Relaxed point defects in NbGeSb (P4/nmm)

Each is one defect in a periodic cell, named by the atoms that it adds and removes. Nearby atoms may have rearranged, and its site needn't be the most stable one. Unless it was free, the lattice is the bulk crystal's, which may come from another functional.

One interstitial Ne atom (Ge24Nb24NeSb24), relaxed in r2SCAN with the lattice free:
73
Lattice="7.4879 0 8.2851 0 0 -16.5702 0 11.2399 0" pbc="T T T"
Nb 0.949 0.935 -14.624
Nb 0.949 4.69 -14.556
Nb 0.949 8.419 -14.556
Sb 2.824 2.833 -13.399
Sb 2.815 6.555 -13.37
Sb 2.824 10.277 -13.399
Sb 0.949 0.935 -11.83
Sb 0.949 4.68 -11.488
Sb 0.949 8.43 -11.488
Nb 2.851 2.841 -10.332
Nb 2.817 6.555 -10.317
Nb 2.851 10.268 -10.331
Ne 0.949 0.935 -9.501
Ge 6.565 0.935 -8.317
Ge 4.715 2.83 -8.29
Ge 2.838 4.703 -8.285
Ge 6.573 4.688 -8.299
Ge 0.949 6.555 -8.277
Ge 4.706 6.555 -8.293
Ge 2.838 8.406 -8.285
Ge 6.573 8.422 -8.299
Ge 4.715 10.28 -8.29
Ge 2.954 0.935 -8.196
Ge 0.949 2.94 -8.19
Ge 0.949 10.169 -8.19
Nb 4.697 4.693 -6.261
Nb 4.697 8.416 -6.261
Nb 0.949 0.935 -6.234
Nb 4.726 0.935 -6.24
Nb 0.949 4.713 -6.225
Nb 0.949 8.397 -6.225
Sb 2.831 2.816 -5.08
Sb 6.562 2.833 -5.113
Sb 2.834 6.555 -5.071
Sb 6.571 6.555 -5.085
Sb 2.831 10.293 -5.08
Sb 6.562 10.277 -5.113
Sb 0.949 0.935 -3.214
Sb 4.703 0.935 -3.21
Sb 0.949 4.681 -3.204
Sb 4.699 4.683 -3.204
Sb 0.949 8.428 -3.204
Sb 4.699 8.426 -3.204
Nb 2.823 2.811 -2.045
Nb 6.535 2.841 -2.046
Nb 2.822 6.555 -2.038
Nb 6.569 6.555 -2.031
Nb 2.823 10.298 -2.045
Nb 6.535 10.268 -2.046
Ge 2.821 0.935 -0.032
Ge 0.949 2.816 -0.035
Ge 4.671 2.83 -0.005
Ge 2.813 4.688 -0.014
Ge 6.547 4.703 0
Ge 0.949 6.555 -0.013
Ge 4.68 6.555 -0.008
Ge 2.813 8.422 -0.014
Ge 6.547 8.406 0
Ge 0.949 10.293 -0.035
Ge 4.671 10.28 -0.005
Ge 6.432 0.935 0.089
Nb 4.66 0.935 2.045
Nb 4.689 4.693 2.025
Nb 4.689 8.416 2.025
Sb 6.555 2.816 3.205
Sb 6.552 6.555 3.214
Sb 6.555 10.293 3.205
Sb 4.683 0.935 5.075
Sb 4.687 4.683 5.081
Sb 4.687 8.426 5.081
Nb 6.563 2.811 6.24
Nb 6.564 6.555 6.248
Nb 6.563 10.298 6.24
